Relaxed structures from a DFT study of Zr(NEtMe)4 adsorbed on Si(100)-(2×1), with one OH and one H on each dimer, and every OH on the same side of the row

They can include metastable forms and reference structures, such as a clean host or a free molecule. Learned potentials proposed many of the starting structures, and made any amorphous part.

A slab (C12H80N4O8Si112Zr), relaxed in r2SCAN+rVV10 with the first 64 atoms held:
217
Lattice="15.3747 0 0 0 15.3747 0 0 0 35" pbc="T T F"
H 1.139 0 5.006
H 2.704 0 5.006
H 4.983 0 5.006
H 6.548 0 5.006
H 8.827 0 5.006
H 10.392 0 5.006
H 12.671 0 5.006
H 14.235 0 5.006
H 1.137 3.844 5
H 2.707 3.844 5
H 4.98 3.844 5
H 6.551 3.844 5
H 8.824 3.844 5
H 10.395 3.844 5
H 12.668 3.844 5
H 14.238 3.844 5
H 1.139 7.687 5.006
H 2.704 7.687 5.006
H 4.983 7.687 5.006
H 6.548 7.687 5.006
H 8.827 7.687 5.006
H 10.392 7.687 5.006
H 12.671 7.687 5.006
H 14.235 7.687 5.006
H 1.137 11.531 5
H 2.707 11.531 5
H 4.98 11.531 5
H 6.551 11.531 5
H 8.824 11.531 5
H 10.395 11.531 5
H 12.668 11.531 5
H 14.238 11.531 5
Si 0 0 5.928
Si 3.844 0 5.928
Si 7.687 0 5.928
Si 11.531 0 5.928
Si 0 3.844 5.928
Si 3.844 3.844 5.928
Si 7.687 3.844 5.928
Si 11.531 3.844 5.928
Si 0 7.687 5.928
Si 3.844 7.687 5.928
Si 7.687 7.687 5.928
Si 11.531 7.687 5.928
Si 0 11.531 5.928
Si 3.844 11.531 5.928
Si 7.687 11.531 5.928
Si 11.531 11.531 5.928
Si 0 1.922 7.287
Si 3.844 1.922 7.287
Si 7.687 1.922 7.287
Si 11.531 1.922 7.287
Si 0 5.766 7.287
Si 3.844 5.766 7.287
Si 7.687 5.766 7.287
Si 11.531 5.766 7.287
Si 0 9.609 7.287
Si 3.844 9.609 7.287
Si 7.687 9.609 7.287
Si 11.531 9.609 7.287
Si 0 13.453 7.287
Si 3.844 13.453 7.287
Si 7.687 13.453 7.287
Si 11.531 13.453 7.287
Si 1.921 1.954 8.64
Si 5.765 1.951 8.641
Si 9.61 1.951 8.643
Si 13.454 1.952 8.641
Si 1.922 5.736 8.639
Si 5.766 5.743 8.644
Si 9.609 5.746 8.646
Si 13.453 5.737 8.64
Si 1.923 9.642 8.644
Si 5.766 9.645 8.647
Si 9.609 9.645 8.65
Si 13.452 9.642 8.645
Si 1.923 13.42 8.644
Si 5.767 13.418 8.649
Si 13.452 13.42 8.645
Si 9.608 13.416 8.651
Si 1.919 0.001 9.917
Si 5.765 -0.001 9.922
Si 13.451 -0.001 9.92
Si 1.927 7.686 9.919
Si 5.769 7.695 9.928
Si 9.607 7.698 9.937
Si 13.449 7.688 9.921
Si 9.605 15.372 9.925
Si 1.919 3.845 10.069
Si 5.761 3.845 10.066
Si 9.614 3.846 10.067
Si 13.458 3.845 10.07
Si 1.93 11.53 10.084
Si 5.774 11.529 10.095
Si 9.603 11.528 10.101
Si 13.447 11.53 10.086
Si 0.002 7.664 11.23
Si 3.844 7.676 11.244
Si -0.001 15.362 11.239
Si 3.839 15.362 11.236
Si 7.683 15.359 11.249
Si 11.531 15.36 11.242
Si 7.682 7.697 11.26
Si 11.535 7.684 11.253
Si 7.687 3.843 11.448
Si 0.001 3.841 11.47
Si 3.838 3.843 11.46
Si 11.539 3.845 11.46
Si 0.002 11.527 11.473
Si 3.851 11.518 11.491
Si 7.685 11.509 11.519
Si 11.53 11.516 11.497
Si 3.828 1.827 12.704
Si 7.679 1.835 12.703
Si 11.53 1.828 12.705
Si 15.37 1.82 12.715
Si 3.843 5.848 12.721
Si 7.684 5.846 12.7
Si 0.001 5.853 12.728
Si 11.53 5.85 12.723
Si 0.005 9.495 12.7
Si 3.855 9.492 12.74
Si 0.005 13.544 12.729
Si 3.843 13.549 12.73
Si 11.532 13.546 12.739
Si 7.692 9.49 12.794
Si 11.519 9.496 12.758
Si 7.682 13.548 12.755
Si 1.912 1.217 13.941
Si 5.749 1.249 13.925
Si 9.6 1.249 13.926
Si 13.442 1.224 13.937
Si 5.771 6.432 13.929
Si 9.596 6.435 13.921
Si 1.925 6.467 13.937
Si 13.451 6.467 13.938
Si 1.913 8.889 13.937
Si 13.469 8.887 13.933
Si 1.924 14.169 13.942
Si 5.752 14.211 13.938
Si 9.612 14.21 13.934
Si 13.46 14.177 13.934
Si 5.75 8.848 14.001
Si 9.623 8.856 14.036
H 9.568 5.835 15.286
H 5.773 5.883 15.32
H 1.922 5.952 15.341
H 13.456 5.96 15.346
H 8.213 11.266 15.315
H 1.923 13.655 15.346
H 13.481 13.68 15.346
H 5.706 13.767 15.362
H 9.627 13.761 15.358
O 1.821 1.866 15.474
O 5.649 1.895 15.459
O 9.513 1.892 15.463
O 13.343 1.867 15.473
O 1.779 9.53 15.475
O 13.508 9.516 15.494
O 5.571 9.36 15.559
O 9.677 9.372 15.558
H 6.528 11.695 15.644
H 14.402 9.62 15.842
H 2.659 1.953 15.939
H 6.484 1.981 15.93
H 10.355 1.986 15.92
H 14.179 1.952 15.942
H 10.54 11.625 15.864
H 2.601 9.563 15.975
H 6.365 9.584 16.102
C 7.524 11.596 16.095
H 7.834 12.6 16.41
H 12.089 12.236 16.476
H 11.848 9.887 16.679
C 11.144 11.761 16.758
H 10.317 5.973 17.193
N 7.519 10.635 17.195
H 6.28 7.577 17.284
N 11.376 10.448 17.392
H 7.9 5.671 17.517
H 11.024 7.546 17.509
H 10.619 12.423 17.451
Zr 9.208 9.441 17.594
H 5.497 10.61 17.8
H 5.98 13.02 17.779
C 10.264 6.835 17.871
N 8.95 7.441 17.882
C 7.905 6.509 18.233
C 6.476 10.934 18.186
H 13.216 11.114 18.16
C 6.541 7.169 18.262
H 13.158 8.594 18.317
H 5.769 6.449 18.54
C 12.325 10.579 18.517
C 6.359 12.401 18.593
H 10.585 6.502 18.871
H 7.319 12.809 18.911
H 6.52 7.984 18.989
C 12.718 9.233 19.087
H 6.682 10.329 19.073
H 8.122 6.062 19.22
H 11.856 11.2 19.28
H 9.437 11.949 19.297
H 5.661 12.491 19.427
H 11.854 8.724 19.514
N 9.293 9.882 19.66
H 13.459 9.362 19.876
C 9.348 11.249 20.134
H 9.496 7.936 20.354
H 8.448 11.548 20.691
C 9.375 8.941 20.765
H 10.206 11.423 20.806
H 7.25 8.723 21.129
H 10.276 9.148 21.373
C 8.16 8.944 21.692
H 8.027 9.906 22.189
H 8.272 8.184 22.469

A slab (C12H80N4O8Si112Zr), relaxed in r2SCAN+rVV10 with the first 64 atoms held:
217
Lattice="15.3747 0 0 0 15.3747 0 0 0 35" pbc="T T F"
H 1.139 0 5.006
H 2.704 0 5.006
H 4.983 0 5.006
H 6.548 0 5.006
H 8.827 0 5.006
H 10.392 0 5.006
H 12.671 0 5.006
H 14.235 0 5.006
H 1.137 3.844 5
H 2.707 3.844 5
H 4.98 3.844 5
H 6.551 3.844 5
H 8.824 3.844 5
H 10.395 3.844 5
H 12.668 3.844 5
H 14.238 3.844 5
H 1.139 7.687 5.006
H 2.704 7.687 5.006
H 4.983 7.687 5.006
H 6.548 7.687 5.006
H 8.827 7.687 5.006
H 10.392 7.687 5.006
H 12.671 7.687 5.006
H 14.235 7.687 5.006
H 1.137 11.531 5
H 2.707 11.531 5
H 4.98 11.531 5
H 6.551 11.531 5
H 8.824 11.531 5
H 10.395 11.531 5
H 12.668 11.531 5
H 14.238 11.531 5
Si 0 0 5.928
Si 3.844 0 5.928
Si 7.687 0 5.928
Si 11.531 0 5.928
Si 0 3.844 5.928
Si 3.844 3.844 5.928
Si 7.687 3.844 5.928
Si 11.531 3.844 5.928
Si 0 7.687 5.928
Si 3.844 7.687 5.928
Si 7.687 7.687 5.928
Si 11.531 7.687 5.928
Si 0 11.531 5.928
Si 3.844 11.531 5.928
Si 7.687 11.531 5.928
Si 11.531 11.531 5.928
Si 0 1.922 7.287
Si 3.844 1.922 7.287
Si 7.687 1.922 7.287
Si 11.531 1.922 7.287
Si 0 5.766 7.287
Si 3.844 5.766 7.287
Si 7.687 5.766 7.287
Si 11.531 5.766 7.287
Si 0 9.609 7.287
Si 3.844 9.609 7.287
Si 7.687 9.609 7.287
Si 11.531 9.609 7.287
Si 0 13.453 7.287
Si 3.844 13.453 7.287
Si 7.687 13.453 7.287
Si 11.531 13.453 7.287
Si 1.923 1.958 8.645
Si 5.766 1.955 8.649
Si 9.608 1.957 8.647
Si 13.452 1.956 8.644
Si 1.922 5.729 8.647
Si 5.766 5.728 8.65
Si 9.607 5.729 8.648
Si 13.454 5.731 8.647
Si 1.92 9.637 8.637
Si 5.766 9.638 8.641
Si 9.611 9.64 8.64
Si 13.451 9.636 8.642
Si 1.92 13.429 8.64
Si 5.767 13.431 8.646
Si 9.608 13.43 8.643
Si 13.454 13.423 8.642
Si 1.919 0.006 9.923
Si 5.766 0.008 9.936
Si 9.602 0.007 9.93
Si 13.453 0.003 9.919
Si 1.916 7.686 9.918
Si 5.765 7.686 9.922
Si 9.611 7.687 9.918
Si 13.452 7.685 9.925
Si 1.927 3.84 10.095
Si 5.765 3.838 10.098
Si 9.601 3.84 10.096
Si 13.459 3.841 10.09
Si 1.911 11.531 10.059
Si 5.769 11.532 10.067
Si 9.618 11.534 10.065
Si 13.449 11.527 10.071
Si 15.372 0.001 11.242
Si -0.001 7.671 11.246
Si 3.836 7.672 11.234
Si 7.691 7.678 11.237
Si 11.528 7.669 11.243
Si 3.837 15.371 11.247
Si 11.531 15.353 11.235
Si 7.686 0.008 11.267
Si 3.834 11.525 11.439
Si 0.007 3.826 11.498
Si 3.847 3.822 11.507
Si 7.68 3.826 11.512
Si 11.532 3.836 11.482
Si 7.7 11.535 11.453
Si 11.532 11.526 11.473
Si 15.369 11.519 11.461
Si 11.53 1.804 12.71
Si 0.004 5.854 12.738
Si 3.842 5.862 12.736
Si 7.69 5.867 12.736
Si 11.53 5.854 12.739
Si 3.822 9.519 12.689
Si 7.696 9.523 12.698
Si 11.525 9.503 12.716
Si 15.367 9.506 12.721
Si 3.827 13.524 12.696
Si 7.7 13.537 12.718
Si 11.529 13.539 12.73
Si 15.36 13.538 12.697
Si 0.02 1.805 12.759
Si 3.831 1.794 12.767
Si 7.676 1.811 12.8
Si 13.443 1.201 13.944
Si 1.924 6.486 13.949
Si 9.61 6.484 13.949
Si 13.455 6.476 13.946
Si 5.766 6.56 13.9
Si 1.916 8.909 13.942
Si 9.599 8.907 13.944
Si 13.44 8.899 13.945
Si 5.753 8.961 13.896
Si 1.905 14.115 13.908
Si 5.754 14.085 13.91
Si 13.456 14.153 13.934
Si 5.738 1.119 13.994
Si 1.92 1.165 14.028
Si 9.631 1.2 13.974
Si 9.61 14.151 13.951
H 5.766 6.183 15.336
H 1.863 13.496 15.266
H 5.75 13.513 15.29
H 9.609 13.615 15.347
H 13.467 13.628 15.334
H 1.924 5.975 15.355
H 9.606 5.973 15.356
H 13.453 5.965 15.351
O 5.648 9.594 15.436
O 9.659 1.834 15.512
O 13.314 1.837 15.481
O 13.333 9.549 15.476
O 1.842 9.562 15.473
O 9.497 9.561 15.473
O 5.671 1.525 15.61
O 1.84 1.725 15.564
H 4.344 4.378 15.593
H 10.537 1.943 15.892
H 5.792 2.481 15.929
H 10.33 9.641 15.949
H 2.686 9.657 15.925
H 6.481 9.671 15.912
H 14.138 1.888 15.977
H 7.138 4.567 16.034
H 14.161 9.619 15.961
H 2.493 1.408 16.286
C 4.393 4.273 16.688
H 6.794 15.077 16.716
H 4.467 14.746 16.845
H 2.758 14.337 16.887
H 3.51 3.683 16.973
C 6.823 4.421 17.08
H 4.271 5.275 17.12
N 5.609 3.624 17.153
H 8.191 2.787 17.45
C 3.557 14.836 17.448
H 6.621 5.43 17.473
H 8.321 15.108 17.589
N 3.232 0.865 17.704
C 7.235 14.974 17.707
H 1.306 2.853 17.783
H 8.858 4.386 17.785
C 7.957 3.774 17.853
H 1.215 0.377 17.981
H 7.06 13.942 18.04
Zr 5.118 1.833 18.128
H 3.71 14.26 18.374
C 2.006 0.94 18.502
N 6.689 0.592 18.618
C 1.53 2.363 18.732
H 7.694 3.663 18.908
H 0.622 2.365 19.338
H 2.288 2.951 19.255
H 2.144 0.43 19.47
H 4.91 4.712 19.534
H 8.507 0.886 19.621
C 7.451 0.67 19.857
N 4.741 2.693 19.935
H 7.829 13.926 20.209
H 7.083 1.52 20.438
C 4.732 4.067 20.399
H 4.285 0.722 20.506
C 7.384 14.784 20.715
H 3.732 4.321 20.788
C 4.321 1.731 20.937
H 6.347 14.536 20.953
H 6.777 4.14 21.113
H 3.316 1.957 21.323
C 5.773 4.372 21.473
H 5.742 5.431 21.738
H 7.926 14.932 21.652
H 5.009 1.678 21.791
H 5.597 3.8 22.384

A slab (C12H80N4O8Si112Zr), relaxed in r2SCAN+rVV10 with the first 64 atoms held:
217
Lattice="15.3747 0 0 0 15.3747 0 0 0 35" pbc="T T F"
H 1.139 0 5.006
H 2.704 0 5.006
H 4.983 0 5.006
H 6.548 0 5.006
H 8.827 0 5.006
H 10.392 0 5.006
H 12.671 0 5.006
H 14.235 0 5.006
H 1.137 3.844 5
H 2.707 3.844 5
H 4.98 3.844 5
H 6.551 3.844 5
H 8.824 3.844 5
H 10.395 3.844 5
H 12.668 3.844 5
H 14.238 3.844 5
H 1.139 7.687 5.006
H 2.704 7.687 5.006
H 4.983 7.687 5.006
H 6.548 7.687 5.006
H 8.827 7.687 5.006
H 10.392 7.687 5.006
H 12.671 7.687 5.006
H 14.235 7.687 5.006
H 1.137 11.531 5
H 2.707 11.531 5
H 4.98 11.531 5
H 6.551 11.531 5
H 8.824 11.531 5
H 10.395 11.531 5
H 12.668 11.531 5
H 14.238 11.531 5
Si 0 0 5.928
Si 3.844 0 5.928
Si 7.687 0 5.928
Si 11.531 0 5.928
Si 0 3.844 5.928
Si 3.844 3.844 5.928
Si 7.687 3.844 5.928
Si 11.531 3.844 5.928
Si 0 7.687 5.928
Si 3.844 7.687 5.928
Si 7.687 7.687 5.928
Si 11.531 7.687 5.928
Si 0 11.531 5.928
Si 3.844 11.531 5.928
Si 7.687 11.531 5.928
Si 11.531 11.531 5.928
Si 0 1.922 7.287
Si 3.844 1.922 7.287
Si 7.687 1.922 7.287
Si 11.531 1.922 7.287
Si 0 5.766 7.287
Si 3.844 5.766 7.287
Si 7.687 5.766 7.287
Si 11.531 5.766 7.287
Si 0 9.609 7.287
Si 3.844 9.609 7.287
Si 7.687 9.609 7.287
Si 11.531 9.609 7.287
Si 0 13.453 7.287
Si 3.844 13.453 7.287
Si 7.687 13.453 7.287
Si 11.531 13.453 7.287
Si 1.921 1.955 8.642
Si 5.767 1.955 8.647
Si 9.608 1.954 8.646
Si 13.453 1.954 8.643
Si 1.921 5.736 8.643
Si 5.768 5.734 8.647
Si 9.607 5.734 8.645
Si 13.454 5.735 8.643
Si 1.922 9.639 8.644
Si 5.766 9.641 8.646
Si 9.609 9.643 8.645
Si 13.453 9.641 8.644
Si 1.918 13.418 8.639
Si 5.77 13.428 8.648
Si 9.605 13.426 8.646
Si 13.456 13.42 8.641
Si 5.775 0.006 9.932
Si 9.595 0.004 9.93
Si 1.922 7.686 9.925
Si 5.763 7.687 9.926
Si 9.608 7.689 9.923
Si 13.451 7.688 9.923
Si 1.91 15.37 9.91
Si 13.459 15.372 9.917
Si 1.921 3.847 10.078
Si 5.772 3.843 10.087
Si 9.603 3.843 10.084
Si 13.459 3.845 10.079
Si 1.922 11.529 10.078
Si 5.769 11.533 10.08
Si 9.609 11.534 10.081
Si 13.454 11.531 10.079
Si 3.842 7.666 11.25
Si 7.686 7.678 11.244
Si 11.529 7.67 11.244
Si 15.372 7.675 11.242
Si 3.831 15.348 11.215
Si 11.532 15.344 11.22
Si -0.001 15.368 11.248
Si 7.687 0.014 11.281
Si 0.004 3.833 11.484
Si 3.842 3.84 11.471
Si 7.689 3.828 11.501
Si 11.534 3.843 11.466
Si 0.001 11.529 11.477
Si 3.845 11.525 11.472
Si 7.69 11.535 11.483
Si 11.532 11.525 11.478
Si 0.013 1.816 12.744
Si 3.834 1.8 12.672
Si 11.538 1.804 12.672
Si 3.844 5.848 12.746
Si 0 5.856 12.729
Si 7.689 5.859 12.731
Si 11.531 5.852 12.735
Si 3.837 9.504 12.718
Si 7.682 9.508 12.723
Si 11.524 9.501 12.721
Si 15.367 9.506 12.721
Si 0.005 13.546 12.73
Si 3.844 13.542 12.717
Si 11.532 13.542 12.73
Si 7.689 13.551 12.746
Si 7.686 1.829 12.804
Si 13.435 1.21 13.928
Si 1.916 6.481 13.944
Si 5.771 6.481 13.945
Si 9.61 6.475 13.945
Si 13.455 6.473 13.943
Si 1.911 8.903 13.944
Si 5.754 8.902 13.945
Si 9.599 8.898 13.948
Si 13.441 8.896 13.946
Si 1.931 14.16 13.936
Si 5.756 14.163 13.942
Si 13.456 14.164 13.938
Si 1.947 1.212 13.962
Si 5.704 1.218 13.964
Si 9.658 1.216 13.959
Si 9.617 14.166 13.95
H 9.607 5.958 15.349
H 13.457 5.957 15.346
H 1.928 13.611 15.326
H 5.729 13.602 15.328
H 13.453 13.655 15.345
O 5.381 1.892 15.421
H 1.894 5.983 15.353
H 5.79 5.984 15.354
H 9.631 13.643 15.352
O 1.86 1.84 15.49
O 9.773 1.853 15.495
O 13.256 1.863 15.458
O 1.822 9.546 15.48
O 5.655 9.546 15.481
O 9.506 9.545 15.482
O 13.342 9.541 15.481
H 10.68 1.975 15.802
H 3.653 4.293 15.936
H 2.659 9.615 15.949
H 14.054 1.899 15.995
H 2.664 2.042 16.001
H 6.489 9.615 15.956
H 10.341 9.614 15.955
H 14.175 9.611 15.958
H 5.904 1.769 16.277
H 7.694 0.473 16.387
H 3.898 0.092 16.844
H 5.132 4.037 16.838
H 7.938 2.928 16.929
C 4.061 4.222 16.956
H 1.497 3.7 17.068
H 6.412 14.947 17.191
C 7.203 0.31 17.362
H 3.933 5.206 17.43
H 3.965 13.843 17.508
H 2.421 14.726 17.463
C 3.5 14.827 17.649
N 3.421 3.169 17.73
N 6.561 1.555 17.794
C 7.484 2.683 17.898
H 8.661 14.192 17.87
C 2.03 3.498 18.008
H 1.293 1.475 18.192
H 6.952 3.574 18.255
C 8.234 15.094 18.313
H 9.058 0.41 18.498
H 8.3 2.498 18.607
H 1.987 4.439 18.583
Zr 4.681 1.844 18.73
C 1.308 2.401 18.77
N 3.774 0.036 18.951
H 0.278 2.698 18.973
H 7.783 14.824 19.269
H 3.502 12.652 19.443
H 1.79 2.194 19.731
H 2.069 14.654 19.904
C 3.16 14.714 20.061
H 3.39 4.192 20.232
C 3.707 13.307 20.291
H 4.788 13.337 20.442
H 7.242 1.356 20.509
N 4.806 2.682 20.613
H 5.94 0.219 20.892
C 4.022 3.826 21.04
H 3.313 15.316 20.962
H 3.247 12.859 21.174
C 6.535 1.051 21.283
H 4.668 4.656 21.364
C 5.649 2.211 21.696
H 3.372 3.573 21.892
H 7.108 0.675 22.132
H 6.279 3.035 22.069
H 5.017 1.908 22.547

A slab (C12H80N4O8Si112Zr), relaxed in r2SCAN+rVV10 with the first 64 atoms held:
217
Lattice="15.3747 0 0 0 15.3747 0 0 0 35" pbc="T T F"
H 1.139 0 5.006
H 2.704 0 5.006
H 4.983 0 5.006
H 6.548 0 5.006
H 8.827 0 5.006
H 10.392 0 5.006
H 12.671 0 5.006
H 14.235 0 5.006
H 1.137 3.844 5
H 2.707 3.844 5
H 4.98 3.844 5
H 6.551 3.844 5
H 8.824 3.844 5
H 10.395 3.844 5
H 12.668 3.844 5
H 14.238 3.844 5
H 1.139 7.687 5.006
H 2.704 7.687 5.006
H 4.983 7.687 5.006
H 6.548 7.687 5.006
H 8.827 7.687 5.006
H 10.392 7.687 5.006
H 12.671 7.687 5.006
H 14.235 7.687 5.006
H 1.137 11.531 5
H 2.707 11.531 5
H 4.98 11.531 5
H 6.551 11.531 5
H 8.824 11.531 5
H 10.395 11.531 5
H 12.668 11.531 5
H 14.238 11.531 5
Si 0 0 5.928
Si 3.844 0 5.928
Si 7.687 0 5.928
Si 11.531 0 5.928
Si 0 3.844 5.928
Si 3.844 3.844 5.928
Si 7.687 3.844 5.928
Si 11.531 3.844 5.928
Si 0 7.687 5.928
Si 3.844 7.687 5.928
Si 7.687 7.687 5.928
Si 11.531 7.687 5.928
Si 0 11.531 5.928
Si 3.844 11.531 5.928
Si 7.687 11.531 5.928
Si 11.531 11.531 5.928
Si 0 1.922 7.287
Si 3.844 1.922 7.287
Si 7.687 1.922 7.287
Si 11.531 1.922 7.287
Si 0 5.766 7.287
Si 3.844 5.766 7.287
Si 7.687 5.766 7.287
Si 11.531 5.766 7.287
Si 0 9.609 7.287
Si 3.844 9.609 7.287
Si 7.687 9.609 7.287
Si 11.531 9.609 7.287
Si 0 13.453 7.287
Si 3.844 13.453 7.287
Si 7.687 13.453 7.287
Si 11.531 13.453 7.287
Si 1.922 1.956 8.643
Si 5.768 1.955 8.65
Si 9.607 1.954 8.646
Si 13.453 1.954 8.64
Si 1.922 5.734 8.645
Si 5.767 5.732 8.649
Si 9.605 5.732 8.646
Si 13.454 5.739 8.64
Si 1.919 9.642 8.64
Si 5.766 9.643 8.646
Si 9.609 9.636 8.644
Si 13.453 9.641 8.645
Si 1.921 13.427 8.643
Si 9.605 13.423 8.643
Si 13.456 13.415 8.637
Si 5.769 13.432 8.651
Si 1.926 0.006 9.923
Si 5.775 0.009 9.942
Si 9.596 0 9.924
Si 1.916 7.691 9.918
Si 5.763 7.688 9.925
Si 9.602 7.684 9.927
Si 13.449 7.688 9.924
Si 13.465 15.367 9.905
Si 1.928 3.843 10.083
Si 5.772 3.842 10.092
Si 9.595 3.843 10.087
Si 13.459 3.849 10.071
Si 1.916 11.532 10.072
Si 5.766 11.536 10.08
Si 9.614 11.528 10.074
Si 13.456 11.53 10.081
Si 3.844 0.001 11.249
Si 3.835 7.679 11.236
Si 11.526 7.669 11.244
Si 15.371 7.676 11.243
Si 11.539 15.334 11.202
Si 0.001 15.367 11.239
Si 7.694 0.012 11.282
Si 7.681 7.666 11.253
Si 0.002 3.84 11.474
Si 3.849 3.828 11.486
Si 7.684 3.824 11.514
Si 11.533 3.847 11.455
Si 0.002 11.532 11.481
Si 3.834 11.527 11.466
Si 7.697 11.524 11.47
Si 11.533 11.522 11.476
Si 11.547 1.8 12.637
Si 0.007 1.821 12.72
Si 3.862 1.812 12.748
Si 3.833 5.858 12.717
Si 11.527 5.851 12.734
Si 15.373 5.856 12.731
Si 3.827 9.511 12.715
Si 7.68 9.506 12.719
Si 11.521 9.5 12.722
Si 15.365 9.506 12.723
Si 3.823 13.541 12.714
Si 7.703 13.534 12.73
Si 11.537 13.542 12.725
Si 0.007 13.554 12.731
Si 7.682 1.821 12.813
Si 7.677 5.853 12.756
Si 9.678 1.225 13.933
Si 13.435 1.219 13.909
Si 1.92 6.474 13.941
Si 5.738 6.497 13.935
Si 13.451 6.471 13.942
Si 1.907 8.896 13.946
Si 5.746 8.915 13.936
Si 9.595 8.898 13.949
Si 13.439 8.895 13.947
Si 5.758 14.122 13.903
Si 1.922 14.186 13.949
Si 9.622 14.172 13.941
Si 13.457 14.173 13.934
Si 5.746 1.162 14.044
Si 1.922 1.255 13.971
Si 9.609 6.475 13.952
H 1.926 5.958 15.344
H 5.671 6.017 15.348
H 13.452 5.957 15.346
H 1.916 13.607 15.328
H 5.735 13.57 15.302
H 9.635 13.647 15.344
H 13.45 13.667 15.342
O 13.246 1.888 15.431
O 1.787 1.963 15.45
H 9.63 5.969 15.359
O 9.861 1.883 15.454
O 1.815 9.54 15.482
O 9.498 9.549 15.483
O 13.34 9.539 15.482
O 5.661 9.56 15.474
O 5.677 1.563 15.604
H 10.782 2.033 15.704
H 7.442 3.196 15.83
H 14.055 2.003 15.94
H 2.649 9.592 15.959
H 6.494 9.577 15.955
H 10.331 9.603 15.961
H 14.173 9.605 15.959
H 2.541 1.932 16.098
H 7.302 4.926 16.151
C 7.46 3.947 16.621
H 6.725 15 16.575
H 8.473 3.949 17.043
H 3.911 15.077 16.968
H 2.183 15.359 17.018
H 7.253 12.605 17.085
H 8.4 1.276 17.154
H 8.947 14.998 17.4
H 2.535 4.17 17.455
N 6.831 15.292 17.547
C 3.116 0.181 17.561
N 6.439 3.665 17.619
C 8.223 0.37 17.733
N 3.366 1.61 17.699
Zr 5.466 1.857 17.654
H 1.338 2.039 18.001
H 5.634 5.574 17.987
C 7.312 12.892 18.138
H 8.062 5.909 18.345
H 5.427 13.923 18.253
H 8.363 13.03 18.395
C 6.487 14.141 18.409
C 2.313 2.272 18.455
C 2.516 3.775 18.473
C 6.198 4.788 18.517
H 3.046 15.029 18.526
H 6.932 12.062 18.735
H 8.383 0.576 18.791
H 3.459 4.034 18.959
H 1.711 4.271 19.018
C 7.453 5.427 19.111
H 5.56 4.435 19.332
H 6.597 14.476 19.442
H 2.271 1.882 19.485
H 8.073 4.691 19.625
N 5.685 1.695 19.758
H 7.617 2.512 19.761
H 7.165 6.192 19.835
H 3.964 0.566 20.084
C 6.888 2.098 20.459
C 4.769 1.025 20.664
H 7.362 1.25 20.986
H 5.282 0.196 21.187
H 3.65 2.789 21.238
H 6.7 2.871 21.218
C 4.142 1.94 21.717
H 3.398 1.395 22.302
H 4.887 2.329 22.412
